Relaxed structures from a DFT study of an O vacancy in amorphous In-Zn oxide (In:Zn = 5:1)

They can include metastable forms and reference structures, such as a clean host or a free molecule. Learned potentials proposed many of the starting structures, and made any amorphous part.

A periodic cell (In60O101Zn12, charge +2), relaxed in r2SCAN:
173
Lattice="13.2524 0 0 0 13.2524 0 0 0 13.2524" pbc="T T T"
In 10.872 6.934 0.047
O 4.371 2.302 0.102
In 3.281 8.486 0.052
In 6.986 9.688 0.161
O 4.836 9.877 0.169
Zn 4.332 11.7 0.329
In 7.501 6.48 0.381
O 9.038 0.105 0.524
O 6.405 4.691 0.48
In 10.095 11.506 0.55
O 11.41 2.867 0.72
O 6.112 12.692 0.841
O 1.835 4.091 0.916
Zn 9.777 4.312 1.091
O 1.585 9.249 1.34
O 11.73 10.186 1.448
O 3.163 12.883 1.369
O 6.851 8.119 1.512
O 8.524 10.523 1.589
In 4.813 1.024 1.715
In 10.197 1.375 1.693
In 12.977 11.954 1.726
In 1.622 2.183 1.77
In 12.653 4.536 1.817
In 2.341 5.895 1.882
In 12.967 8.311 1.908
O 10.965 7.629 2.029
O 11.07 12.734 2.084
O 8.843 2.957 2.211
O 8.389 5.734 2.151
In 7.035 4.124 2.405
O 0.593 0.52 2.518
O 0.39 6.304 2.545
O 3.504 7.602 2.489
In 7.229 11.908 2.54
Zn 10.167 9.515 2.577
O 10.865 4.79 2.875
O 3.277 1.864 2.999
O 5.986 2.41 3.039
O 0.355 3.249 3.15
Zn 7.223 8.561 3.264
O 0.904 11.228 3.276
In 2.422 12.754 3.331
In 2.313 9.315 3.397
O 8.482 0.005 3.466
In 9.848 6.588 3.496
O 5.607 13.054 3.521
O 11 1.636 3.763
O 2.969 5.012 3.816
O 3.508 10.953 3.828
O 5.771 4.966 3.92
O 9.06 8.515 3.92
O 0.218 8.812 4
In 4.289 3.362 4.074
O 6.705 10.445 4.109
In 9.91 3.405 4.168
In 4.429 6.809 4.209
O 10.811 10.639 4.156
In 10.359 12.772 4.239
In 13.089 1.411 4.316
In 7.013 1.142 4.446
Zn 1.067 4.486 4.431
O 6.321 7.603 4.761
In 12.854 10.789 4.848
In 5.139 11.56 4.949
O 8.877 5.39 5.011
O 1.81 0.603 5.066
O 8.362 2.448 5.255
O 11.088 7.234 5.26
O 2.952 8.139 5.27
O 12.307 12.892 5.274
In 13.133 7.478 5.521
In 6.896 5.607 5.637
Zn 6.941 9.221 5.741
In 10.198 9.27 5.688
O 0.373 2.935 5.762
O 0.938 5.77 5.809
O 4.123 2.723 6.097
O 10.734 3.899 6.096
O 1.292 10.552 6.192
O 9.673 12.663 6.236
O 6.329 13.245 6.232
O 4.713 5.965 6.316
O 3.837 11.874 6.567
In 1.764 12.544 6.64
In 10.107 5.837 6.727
O 11.756 10.407 6.719
In 2.123 2.539 6.79
In 2.652 6.333 6.763
O 8.494 9.517 6.777
In 3.146 9.639 6.839
O 5.333 9.592 6.937
In 8.972 2.914 7.181
O 6.91 4.046 7.192
In 11.458 12.748 7.323
In 12.242 3.263 7.378
O 7.52 6.745 7.367
In 8.062 12.903 7.391
In 4.672 0.437 7.537
O 0.289 8.075 7.508
In 4.869 3.895 7.804
In 5.499 7.458 7.83
O 2.606 0.815 7.869
O 11.001 1.658 7.867
O 2.721 4.465 7.912
O 10.557 7.482 7.888
O 3.391 7.754 8.091
In 0.107 10.174 8.099
O 0.185 12.534 8.068
O 9.462 4.561 8.438
O 12.598 5.056 8.404
O 8.343 1.429 8.457
O 0.678 2.655 8.494
In 8.673 8.272 8.464
O 2.156 10.116 8.746
O 5.243 2.026 8.84
In 5.83 10.639 8.807
In 12.384 7.054 8.92
O 7.622 11.589 8.852
In 7.451 5.18 9.029
O 5.355 5.649 9.052
O 6.661 8.621 9.222
O 10.823 12.405 9.331
O 4.66 12.466 9.287
In 1.161 4.536 9.38
In 1.059 0.904 9.518
Zn 7.135 1.996 9.816
In 10.404 1.299 9.91
O 1.129 6.709 10.049
In 2.551 8.338 9.972
O 9.506 9.412 10.036
O 8.646 6.566 10.078
O 4.468 9.825 10.105
O 12.7 9.985 10.098
In 3.001 11.253 10.444
In 9.125 11.486 10.38
O 7.293 3.78 10.62
O 1.282 12.432 10.631
In 4.385 0.872 10.667
O 2.582 1.831 10.66
In 10.054 5.102 10.665
Zn 4.384 5.779 10.725
O 12.42 0.986 10.798
O 11.514 6.786 10.829
O 8.841 0.307 10.894
O 10.842 3.215 10.861
Zn 5.593 8.501 10.918
In 12.464 12.05 10.881
Zn 8.563 8.109 11.229
O 4.138 4.083 11.295
O 3.999 7.469 11.308
In 11.264 9.109 11.307
O 0.786 4.165 11.393
O 6.248 1.342 11.486
O 2.205 9.57 11.706
O 10.796 11.203 11.883
O 7.673 11.107 12.015
O 3.635 12.582 11.968
In 12.499 2.711 12.125
In 0.492 6.34 12.073
In 5.88 3.381 12.222
O 6.911 7.914 12.153
In 2.569 3.182 12.327
In 7.465 13.179 12.463
Zn 1.796 13.15 12.598
O 9.752 8.539 12.695
O 9.366 5.488 12.803
O 12.768 8.241 12.808
Zn 0.683 9.912 12.841
O 1.058 1.701 13.03
O 0.299 11.823 12.987
O 12.275 5.391 13.222
O 2.21 6.703 13.21

A periodic cell (In60O101Zn12, charge +2), relaxed in HSE06:
173
Lattice="13.2524 0 0 0 13.2524 0 0 0 13.2524" pbc="T T T"
In 10.896 6.948 0.036
In 3.273 8.501 0.036
O 4.399 2.279 0.094
In 6.992 9.688 0.151
O 4.839 9.866 0.176
Zn 4.359 11.71 0.328
In 7.506 6.477 0.393
O 9.064 0.143 0.501
O 6.45 4.668 0.479
In 10.084 11.532 0.54
O 11.428 2.875 0.714
O 6.133 12.708 0.849
O 1.88 4.09 0.916
Zn 9.768 4.328 1.108
O 1.582 9.229 1.354
O 11.718 10.193 1.436
O 3.196 12.883 1.391
O 6.892 8.13 1.502
O 8.515 10.555 1.572
In 4.812 1.033 1.729
In 10.221 1.393 1.684
In 12.95 11.959 1.717
In 1.62 2.201 1.779
In 12.642 4.55 1.828
In 2.348 5.896 1.882
In 12.968 8.311 1.923
O 10.981 7.617 2.022
O 11.058 12.745 2.075
O 8.859 2.958 2.225
O 8.387 5.729 2.162
In 7.042 4.118 2.413
O 0.587 0.528 2.495
O 0.4 6.303 2.521
O 3.499 7.589 2.523
In 7.226 11.913 2.549
Zn 10.171 9.525 2.562
O 10.864 4.793 2.892
O 3.287 1.908 2.978
O 5.998 2.413 3.06
O 0.35 3.262 3.147
Zn 7.22 8.558 3.27
O 0.859 11.222 3.26
In 2.385 12.715 3.296
In 2.313 9.282 3.409
In 9.851 6.592 3.495
O 5.617 13.06 3.525
O 8.475 13.234 3.497
O 11.012 1.635 3.756
O 2.974 5.019 3.812
O 3.475 10.937 3.819
O 5.779 4.967 3.925
O 9.072 8.518 3.895
O 0.226 8.802 4.018
In 4.29 3.379 4.067
O 6.675 10.454 4.114
In 9.924 3.396 4.174
In 4.426 6.807 4.226
O 10.813 10.653 4.157
In 10.359 12.78 4.248
In 13.104 1.4 4.307
Zn 1.078 4.496 4.432
In 7.022 1.142 4.452
O 6.315 7.604 4.76
In 12.853 10.794 4.854
In 5.103 11.573 4.911
O 1.801 0.551 5.014
O 8.88 5.405 5.02
O 8.381 2.439 5.256
O 11.086 7.25 5.27
O 2.96 8.152 5.29
O 12.297 12.898 5.273
In 6.898 5.624 5.636
In 13.12 7.495 5.554
In 10.194 9.28 5.663
O 0.392 2.912 5.77
O 0.951 5.802 5.801
Zn 6.913 9.235 5.751
O 4.087 2.782 6.085
O 10.738 3.893 6.1
O 6.327 0.023 6.244
O 1.294 10.556 6.205
O 4.704 5.982 6.311
O 9.678 12.671 6.253
O 3.841 11.871 6.55
In 1.765 12.548 6.616
In 10.106 5.824 6.719
O 11.765 10.39 6.703
In 2.128 2.577 6.828
In 2.659 6.329 6.767
O 8.502 9.473 6.76
In 3.143 9.636 6.852
O 5.321 9.577 6.973
In 8.958 2.923 7.177
O 6.901 4.056 7.175
In 11.462 12.761 7.327
In 12.248 3.25 7.374
O 7.489 6.747 7.377
In 8.058 12.919 7.388
In 4.668 0.413 7.549
O 0.248 8.078 7.536
O 2.603 0.818 7.833
In 4.874 3.891 7.786
In 5.487 7.454 7.843
O 11.017 1.659 7.888
O 2.714 4.478 7.936
O 10.538 7.431 7.908
O 0.191 12.54 8.044
O 3.382 7.742 8.099
In 0.103 10.177 8.099
O 8.335 1.439 8.442
O 9.441 4.555 8.421
O 12.611 5.042 8.392
O 0.683 2.654 8.509
In 8.67 8.259 8.457
O 5.223 2.022 8.817
O 2.15 10.092 8.755
In 5.839 10.627 8.825
O 7.62 11.59 8.832
In 12.363 7.026 8.926
In 7.446 5.175 9.02
O 5.353 5.631 9.034
O 6.661 8.611 9.226
O 10.833 12.41 9.331
O 4.653 12.461 9.288
In 1.146 4.538 9.392
In 1.074 0.897 9.51
Zn 7.108 2.005 9.794
In 10.416 1.299 9.919
In 2.54 8.324 9.971
O 9.495 9.412 10.024
O 8.636 6.538 10.082
O 1.118 6.7 10.071
O 4.479 9.841 10.121
O 12.677 10.01 10.089
In 2.988 11.234 10.449
In 9.124 11.486 10.368
O 7.256 3.78 10.607
O 1.273 12.425 10.613
In 4.392 0.84 10.682
O 2.598 1.798 10.671
In 10.048 5.103 10.681
Zn 4.381 5.764 10.7
O 12.428 0.99 10.805
O 11.494 6.779 10.819
O 8.855 0.296 10.88
O 10.84 3.222 10.868
Zn 5.59 8.486 10.921
In 12.456 12.056 10.878
Zn 8.57 8.09 11.223
O 4.138 4.093 11.342
O 3.99 7.46 11.281
In 11.257 9.122 11.294
O 0.795 4.155 11.397
O 6.251 1.325 11.475
O 2.197 9.558 11.701
O 10.791 11.212 11.882
O 7.676 11.119 12.018
O 3.619 12.558 11.966
In 12.507 2.714 12.122
In 0.517 6.339 12.095
In 5.88 3.372 12.225
O 6.921 7.912 12.161
In 2.582 3.164 12.334
In 7.484 13.187 12.461
Zn 1.78 13.156 12.579
O 9.774 8.531 12.67
O 9.38 5.511 12.818
O 12.768 8.236 12.795
Zn 0.677 9.906 12.853
O 1.069 1.714 13.038
O 0.297 11.822 12.992
O 12.295 5.407 13.232
O 2.229 6.718 13.22

A periodic cell (In60O101Zn12, charge +2), relaxed in r2SCAN:
173
Lattice="13.2524 0 0 0 13.2524 0 0 0 13.2524" pbc="T T T"
In 10.844 6.937 0.052
In 3.232 8.484 0.059
O 4.722 9.939 0.111
In 6.878 9.861 0.199
Zn 4.296 11.791 0.325
O 6.251 4.963 0.418
O 9.107 0.162 0.507
In 7.419 6.644 0.501
In 10.097 11.548 0.58
O 11.417 2.891 0.736
O 6.313 2.245 0.79
O 2.409 3.983 0.857
O 6.151 12.481 0.942
Zn 9.649 4.407 1.174
O 1.545 9.27 1.325
O 3.328 13.098 1.402
O 11.75 10.202 1.452
O 6.747 8.295 1.577
O 8.58 10.527 1.626
In 10.198 1.419 1.72
In 1.762 2.184 1.722
In 12.994 11.964 1.719
In 12.541 4.528 1.836
In 2.377 5.846 1.815
In 12.963 8.29 1.904
In 5.089 1.016 1.962
O 10.961 7.621 2.045
O 11.108 12.771 2.102
In 6.895 3.938 2.2
O 8.314 5.725 2.167
O 8.854 2.985 2.275
O 0.673 0.538 2.449
O 3.48 7.615 2.397
O 0.419 6.239 2.498
Zn 10.181 9.525 2.581
In 7.303 11.853 2.657
O 3.429 1.991 2.95
O 10.823 4.829 2.923
O 0.457 3.287 3.028
Zn 7.221 8.622 3.324
O 0.926 11.248 3.279
In 2.471 12.753 3.293
In 2.31 9.322 3.372
O 8.533 0.03 3.482
O 6.059 2.454 3.484
In 9.782 6.609 3.511
O 5.701 13.018 3.623
O 3.557 10.946 3.741
O 11.055 1.691 3.757
O 2.962 5.09 3.843
O 5.751 5.064 3.797
O 9.057 8.544 3.943
O 0.22 8.801 3.991
In 4.46 6.844 4.103
In 13.139 1.436 4.24
In 9.874 3.422 4.201
In 4.312 3.457 4.153
O 6.744 10.443 4.204
O 10.814 10.654 4.164
In 10.407 12.811 4.247
Zn 1.057 4.561 4.352
In 7.099 1.086 4.626
O 6.305 7.627 4.791
In 12.847 10.789 4.834
O 1.842 0.633 4.99
O 8.854 5.404 5.035
In 5.129 11.504 4.989
O 2.991 8.157 5.222
O 11.051 7.269 5.277
O 12.35 12.92 5.269
O 8.526 2.326 5.364
In 13.088 7.497 5.54
In 6.864 5.602 5.588
O 0.381 2.967 5.691
In 10.17 9.313 5.72
O 0.912 5.794 5.786
Zn 6.919 9.191 5.826
O 4.101 2.724 6.133
O 10.734 3.964 6.092
O 1.273 10.566 6.185
O 9.669 12.621 6.233
O 4.736 5.915 6.328
O 6.339 13.166 6.311
O 3.76 11.92 6.506
In 1.698 12.588 6.575
In 10.084 5.875 6.741
In 2.68 6.327 6.653
O 11.743 10.449 6.726
In 2.102 2.6 6.782
In 3.114 9.646 6.836
O 8.472 9.56 6.831
O 5.288 9.668 6.929
In 9.012 2.927 7.243
O 6.914 4.041 7.168
In 12.241 3.293 7.308
In 11.432 12.768 7.326
O 7.477 6.752 7.374
In 8.089 12.84 7.44
In 4.62 0.438 7.484
O 0.226 8.112 7.511
O 2.54 0.841 7.832
In 4.874 3.881 7.803
O 11.016 1.688 7.868
O 2.701 4.506 7.892
In 5.463 7.394 7.87
O 10.491 7.54 7.9
O 3.371 7.743 8.04
In 0.091 10.193 8.104
O 0.15 12.563 8.054
O 12.535 5.13 8.308
O 8.367 1.397 8.448
O 0.646 2.72 8.467
O 9.46 4.603 8.455
In 8.613 8.296 8.511
O 2.132 10.103 8.747
O 5.227 1.996 8.8
In 5.77 10.64 8.823
In 12.303 7.104 8.92
O 7.552 11.614 8.94
In 7.442 5.159 9.011
O 5.34 5.571 9.133
O 6.584 8.615 9.222
O 4.554 12.438 9.236
In 1.082 4.649 9.279
O 10.733 12.456 9.35
In 0.992 0.932 9.453
In 10.37 1.332 9.911
Zn 7.262 1.839 9.935
O 1.07 6.759 10.008
In 2.568 8.313 9.952
O 8.563 6.588 10.113
O 9.421 9.465 10.086
O 4.419 9.809 10.136
O 12.634 10.025 10.092
In 4.34 0.897 10.528
In 2.955 11.251 10.462
In 9.033 11.569 10.475
O 2.532 1.869 10.6
O 7.491 3.719 10.616
O 1.236 12.461 10.582
In 9.943 5.098 10.721
O 12.398 1.015 10.792
O 11.47 6.791 10.84
O 8.721 0.46 10.927
O 10.81 3.24 10.857
Zn 4.446 5.628 10.883
In 12.413 12.077 10.863
Zn 5.548 8.482 10.95
O 0.707 4.243 11.311
O 3.99 7.368 11.271
Zn 8.518 8.13 11.282
In 11.199 9.155 11.316
O 6.117 1.324 11.473
O 4.312 3.894 11.497
O 2.157 9.541 11.682
O 10.76 11.254 11.897
O 3.567 12.666 11.948
In 0.406 6.427 12.021
In 12.43 2.749 12.122
In 2.426 3.309 12.132
O 7.657 11.258 12.097
O 6.878 8.064 12.224
In 6.199 3.393 12.286
Zn 1.704 13.238 12.463
In 7.392 0.095 12.639
O 9.737 8.552 12.722
O 9.322 5.515 12.834
O 12.72 8.277 12.799
Zn 0.648 9.935 12.825
O 1.058 1.804 12.985
O 0.3 11.862 12.968
O 12.28 5.4 13.224
O 2.134 6.705 13.169

A periodic cell (In60O101Zn12, charge +2), relaxed in HSE06:
173
Lattice="13.2524 0 0 0 13.2524 0 0 0 13.2524" pbc="T T T"
In 10.865 6.959 0.043
In 3.228 8.512 0.064
O 4.739 9.927 0.126
In 6.898 9.855 0.184
Zn 4.327 11.796 0.319
O 6.29 4.953 0.427
O 9.13 0.203 0.482
In 7.422 6.643 0.513
In 10.087 11.576 0.565
O 11.468 2.888 0.728
O 6.282 2.264 0.809
O 2.272 4.027 0.837
O 6.176 12.491 0.943
Zn 9.641 4.441 1.194
O 1.54 9.256 1.345
O 11.736 10.213 1.439
O 3.361 13.081 1.431
O 6.8 8.31 1.566
O 8.578 10.564 1.611
In 10.232 1.443 1.702
In 1.732 2.213 1.73
In 12.963 11.973 1.705
In 12.551 4.546 1.832
In 2.368 5.869 1.819
In 12.957 8.303 1.921
In 5.08 1.027 1.972
O 10.969 7.622 2.037
O 11.092 12.783 2.091
In 6.901 3.93 2.208
O 8.313 5.731 2.18
O 8.872 2.988 2.271
O 0.662 0.547 2.426
O 3.479 7.612 2.437
O 0.416 6.258 2.484
Zn 10.176 9.543 2.567
In 7.297 11.856 2.663
O 3.445 2.077 2.873
O 10.829 4.834 2.922
O 0.431 3.296 3.047
In 2.424 12.704 3.248
Zn 7.214 8.614 3.334
O 0.874 11.241 3.258
In 2.304 9.284 3.391
O 8.519 0 3.522
O 6.065 2.461 3.502
In 9.79 6.616 3.511
O 5.701 13.029 3.618
O 11.062 1.688 3.748
O 3.513 10.927 3.74
O 2.961 5.098 3.825
O 5.754 5.067 3.811
O 9.067 8.547 3.92
O 0.223 8.797 4.013
In 4.313 3.478 4.136
In 4.452 6.836 4.134
In 13.147 1.425 4.237
In 9.894 3.418 4.197
O 6.707 10.452 4.203
O 10.815 10.669 4.167
In 10.402 12.819 4.253
Zn 1.069 4.564 4.361
In 7.104 1.096 4.628
O 6.298 7.628 4.792
In 12.844 10.794 4.841
O 1.84 0.576 4.932
In 5.09 11.524 4.942
O 8.859 5.419 5.04
O 2.988 8.164 5.247
O 11.052 7.284 5.287
O 12.337 12.925 5.264
O 8.54 2.333 5.355
In 6.867 5.614 5.591
In 13.081 7.505 5.565
O 0.401 2.934 5.71
In 10.167 9.319 5.694
O 0.928 5.819 5.783
Zn 6.888 9.209 5.834
O 4.058 2.797 6.11
O 10.748 3.96 6.087
O 1.278 10.571 6.196
O 4.722 5.939 6.322
O 9.674 12.635 6.252
O 6.34 13.203 6.314
O 3.773 11.91 6.494
In 1.706 12.589 6.547
In 10.082 5.857 6.732
In 2.681 6.326 6.676
O 11.752 10.437 6.714
In 2.107 2.636 6.828
O 8.482 9.508 6.81
In 3.115 9.638 6.852
O 5.278 9.637 6.975
In 9.012 2.921 7.232
O 6.903 4.047 7.153
In 12.248 3.281 7.306
In 11.438 12.769 7.328
O 7.449 6.742 7.386
In 8.081 12.861 7.437
In 4.62 0.405 7.5
O 0.19 8.111 7.533
O 2.539 0.838 7.793
In 4.883 3.867 7.787
O 11.023 1.692 7.878
O 2.691 4.519 7.925
In 5.455 7.384 7.887
O 10.475 7.481 7.919
O 0.159 12.57 8.027
O 3.367 7.731 8.058
In 0.093 10.192 8.101
O 12.548 5.112 8.303
O 8.354 1.408 8.435
O 9.444 4.582 8.437
O 0.648 2.714 8.486
In 8.613 8.274 8.5
O 5.171 1.988 8.78
O 2.13 10.08 8.756
In 5.785 10.618 8.843
In 12.288 7.076 8.924
O 7.558 11.607 8.916
In 7.445 5.139 9.005
O 5.345 5.54 9.116
O 6.591 8.598 9.229
O 4.561 12.427 9.241
In 1.068 4.647 9.295
In 1.013 0.918 9.442
O 10.746 12.465 9.35
In 10.397 1.33 9.912
Zn 7.322 1.832 9.985
O 1.064 6.75 10.032
In 2.567 8.3 9.962
O 8.563 6.553 10.112
O 9.418 9.458 10.067
O 12.618 10.05 10.082
O 4.433 9.818 10.154
In 4.356 0.881 10.53
In 2.956 11.236 10.465
In 9.039 11.562 10.454
O 2.547 1.835 10.615
O 7.453 3.716 10.628
O 1.235 12.449 10.564
In 9.955 5.103 10.739
O 12.41 1.014 10.793
O 11.46 6.785 10.829
O 8.736 0.459 10.909
O 10.807 3.241 10.867
Zn 4.447 5.603 10.853
In 12.412 12.081 10.862
Zn 5.549 8.458 10.955
O 3.988 7.348 11.24
O 0.707 4.23 11.313
Zn 8.53 8.105 11.268
In 11.195 9.169 11.298
O 6.123 1.306 11.486
O 4.293 3.899 11.559
O 2.164 9.538 11.686
O 10.754 11.267 11.89
O 3.567 12.647 11.943
In 0.43 6.435 12.045
In 12.441 2.742 12.114
In 2.412 3.291 12.137
O 7.673 11.261 12.09
O 6.895 8.057 12.228
In 6.183 3.385 12.303
Zn 1.703 13.234 12.444
In 7.412 0.08 12.637
O 9.758 8.551 12.691
O 9.343 5.54 12.845
O 12.721 8.281 12.783
Zn 0.647 9.93 12.834
O 1.074 1.794 12.986
O 0.297 11.859 12.969
O 12.295 5.43 13.232
O 2.156 6.739 13.179

A periodic cell (In60O101Zn12), relaxed in r2SCAN:
173
Lattice="13.2524 0 0 0 13.2524 0 0 0 13.2524" pbc="T T T"
In 6.813 9.708 0.022
O 4.214 2.278 0.131
O 12.129 5.434 0.079
In 10.727 6.994 0.108
O 1.527 6.821 0.157
In 7.42 6.447 0.367
O 6.435 4.63 0.536
Zn 4.226 11.594 0.462
O 4.721 9.725 0.56
O 11.338 2.814 0.708
In 10.037 11.407 0.695
O 1.663 4.035 0.775
O 5.958 12.702 0.758
O 8.757 13.218 0.831
Zn 9.776 4.334 1.066
O 4.109 6.944 1.095
O 3.032 12.869 1.338
O 1.613 9.216 1.413
O 11.728 10.294 1.371
O 8.25 10.555 1.38
In 0.104 7.759 1.647
O 6.936 8.16 1.553
In 4.769 1.007 1.736
In 10.087 1.363 1.716
In 1.668 2.173 1.744
In 2.609 5.652 1.684
In 12.929 12.042 1.74
In 12.676 4.469 1.828
O 8.478 5.753 2.079
O 11.288 7.5 2.054
Zn 5.063 8.29 2.079
O 10.994 12.763 2.143
O 8.83 2.982 2.202
In 7.189 12.149 2.437
O 0.563 0.556 2.514
In 7.039 4.081 2.451
O 0.659 6.051 2.756
O 10.889 4.702 2.914
Zn 10.989 9.34 2.854
O 5.966 2.325 2.958
Zn 7.861 9.166 2.97
O 3.222 1.735 3.083
O 0.388 3.2 3.119
O 0.783 11.398 3.395
In 2.466 12.87 3.387
O 3.033 4.719 3.489
In 9.971 6.514 3.495
In 1.939 9.621 3.458
O 5.47 13.006 3.546
O 8.34 0.085 3.673
O 6.735 10.498 3.705
O 10.875 1.661 3.771
O 3.426 11.016 3.807
O 9.377 8.48 3.856
O 13.131 8.888 3.941
O 5.939 4.752 4.066
In 12.959 1.458 4.24
In 4.361 3.261 4.167
In 9.766 3.397 4.221
Zn 1.225 4.6 4.275
O 10.748 10.7 4.29
In 10.233 12.839 4.333
In 4.546 7.838 4.494
In 6.755 1.085 4.724
In 5.207 11.243 4.896
O 8.836 5.418 4.983
In 12.734 10.925 4.975
O 2.466 8.279 5.068
O 1.708 0.604 5.153
O 11.253 7.092 5.306
O 12.202 12.998 5.311
O 8.202 2.528 5.394
In 0.166 7.476 5.457
O 0.228 2.93 5.671
In 6.866 5.396 5.752
In 10.342 9.084 5.791
O 5.086 1.771 5.925
O 1.141 5.713 5.873
O 3.371 3.789 6.11
O 10.644 3.861 6.132
O 4.914 6.425 6.058
O 5.027 9.27 6.085
O 1.166 10.583 6.23
O 6.42 12.554 6.218
O 9.595 12.891 6.36
In 1.984 2.278 6.52
O 3.779 11.679 6.579
In 10.022 5.815 6.733
In 1.837 12.498 6.714
In 2.978 5.915 6.778
In 2.997 9.585 6.789
O 8.64 9.677 6.779
O 11.657 10.541 6.852
In 8.119 11.652 6.977
O 7.555 6.814 7.234
In 9.099 2.695 7.269
In 12.266 3.291 7.31
O 6.613 4.126 7.41
In 11.428 12.846 7.382
In 4.857 0.068 7.497
O 0.163 8.184 7.486
In 4.81 3.194 7.563
In 5.583 7.804 7.616
O 2.771 0.82 7.818
O 10.474 7.58 7.785
O 11.078 1.699 7.905
O 3.34 7.748 7.915
O 0.212 12.626 8.071
In 0.032 10.236 8.165
O 0.805 2.688 8.36
O 9.32 4.597 8.427
O 12.522 5.05 8.375
In 8.625 8.358 8.437
O 3.088 4.766 8.592
In 12.292 7.069 8.818
O 2.126 10.08 8.774
O 8.536 1.614 8.866
O 5.315 1.706 8.895
In 7.304 5.3 9.049
O 6.666 8.95 9.026
O 7.688 11.813 8.968
In 1.118 4.555 9.323
O 5.55 6.428 9.298
O 4.617 12.314 9.406
O 10.893 12.476 9.406
In 1.101 0.92 9.48
In 2.41 8.23 9.816
Zn 7.07 2.132 9.868
In 6.114 10.843 9.863
In 10.346 1.362 9.972
O 0.937 6.705 9.957
O 8.616 6.673 10.013
O 9.44 9.476 10.081
O 12.633 10.07 10.148
Zn 4.073 5.531 10.156
In 9.223 11.602 10.393
O 4.535 9.706 10.522
In 2.947 11.117 10.509
O 2.641 1.823 10.597
O 7.006 3.931 10.635
In 9.971 5.127 10.605
Zn 5.457 7.936 10.645
O 1.306 12.446 10.635
In 4.382 0.754 10.713
O 12.448 1.042 10.767
O 11.459 6.757 10.767
O 10.786 3.263 10.908
In 12.476 12.115 10.977
O 3.636 7.204 11.152
Zn 8.469 8.128 11.241
O 9.053 0.264 11.268
O 0.643 4.139 11.322
In 11.184 9.169 11.338
O 6.216 1.393 11.542
O 3.999 4.29 11.523
O 2.033 9.477 11.681
O 7.245 11.141 11.729
In 0.193 6.275 11.912
O 10.746 11.234 11.972
O 3.644 12.447 12.016
In 12.447 2.681 12.139
O 6.761 7.89 12.112
In 2.463 3.135 12.243
In 5.705 3.44 12.282
In 7.408 13.21 12.5
O 9.295 5.524 12.731
O 12.596 8.28 12.745
O 9.619 8.584 12.724
Zn 1.842 13.098 12.682
Zn 0.578 9.891 12.921
O 1.026 1.638 13.008
In 3.15 8.229 13.002
O 0.29 11.823 13.009
